Relaxed surfaces of CoPtMnSn (P4/nmm)

Miller indices refer to the conventional cell with roughly a = 4.4 Å, c = 6.2 Å. A slab's termination, or an adsorbate's site, needn't be the most stable one. Unless it was free, the lattice is the bulk crystal's, which may come from another functional.

A (100) slab (4 Co, 4 Mn, 4 Pt and 4 Sn atoms, net moment 21.9 μB), relaxed in r2SCAN:
16
Lattice="4.4383 0 0 0 6.0972 0 0 0 20.9374" pbc="T T F"
Sn 0 1.477 6.969
Mn 0 4.65 7.192
Co 2.219 0.07 7.259
Pt 2.219 3.037 7.269
Co 0 0.034 9.341
Mn 2.219 1.409 9.399
Pt 0 2.992 9.366
Sn 2.219 4.691 9.36
Mn 0 4.688 11.538
Sn 0 1.406 11.577
Pt 2.219 3.105 11.571
Co 2.219 6.063 11.597
Mn 2.219 1.447 13.745
Pt 0 3.061 13.668
Co 0 6.027 13.679
Sn 2.219 4.62 13.969

A (100) slab with O added as an adsorbate (8 Co, 8 Mn, 1 O, 8 Pt and 8 Sn atoms, net moment 44.3 μB), relaxed in r2SCAN with the first 16 atoms held:
33
Lattice="4.4383 6.0972 0 -4.4383 6.0972 0 0 0 20.9374" pbc="T T F"
Sn 0 1.477 5.719
Sn 0 7.574 5.719
Mn 0 4.65 5.942
Mn 0 10.747 5.942
Co -2.219 6.167 6.009
Co 2.219 6.167 6.009
Pt -2.219 9.134 6.019
Pt 2.219 9.134 6.019
Co 0 0.034 8.091
Pt 0 2.992 8.116
Sn -2.219 4.691 8.11
Sn 2.219 4.691 8.11
Co 0 6.131 8.091
Mn -2.219 7.506 8.149
Mn 2.219 7.506 8.149
Pt 0 9.089 8.116
Sn -0.021 1.415 10.3
Pt 2.196 3.08 10.318
Mn -0.013 4.678 10.269
Sn -0.003 7.494 10.332
Mn -0.019 10.789 10.295
Pt -2.238 3.088 10.351
Co -2.247 6.067 10.362
Co 2.216 6.071 10.371
Pt -0.045 3.139 12.43
Co -0.062 5.965 12.403
Pt -0.067 9.18 12.415
Co 4.37 6.072 12.492
Mn -2.179 7.535 12.498
Mn 2.059 7.53 12.62
Sn -2.306 4.644 12.72
Sn 2.158 4.593 12.708
O -0.716 1.334 13.559

A (100) slab (8 Co, 8 Mn, 8 Pt and 8 Sn atoms, net moment 44.1 μB), relaxed in r2SCAN with the first 16 atoms held:
32
Lattice="4.4383 6.0972 0 -4.4383 6.0972 0 0 0 20.9374" pbc="T T F"
Sn 0 1.477 5.719
Sn 0 7.574 5.719
Mn 0 4.65 5.942
Mn 0 10.747 5.942
Co -2.219 6.167 6.009
Co 2.219 6.167 6.009
Pt -2.219 9.134 6.019
Pt 2.219 9.134 6.019
Co 0 0.034 8.091
Pt 0 2.992 8.116
Sn -2.219 4.691 8.11
Sn 2.219 4.691 8.11
Co 0 6.131 8.091
Mn -2.219 7.506 8.149
Mn 2.219 7.506 8.149
Pt 0 9.089 8.116
Sn -0.007 1.401 10.328
Pt -2.228 3.104 10.318
Pt 2.21 3.104 10.318
Mn -0.007 4.688 10.288
Co -2.226 6.062 10.349
Co 2.211 6.064 10.348
Sn -0.008 7.498 10.327
Mn -0.008 10.784 10.289
Pt -0.008 3.058 12.414
Co -0.011 6.022 12.433
Pt -0.009 9.151 12.414
Co -0.01 12.118 12.433
Mn -2.227 7.543 12.494
Mn 2.211 7.543 12.494
Sn -2.23 4.617 12.714
Sn 2.209 4.618 12.715
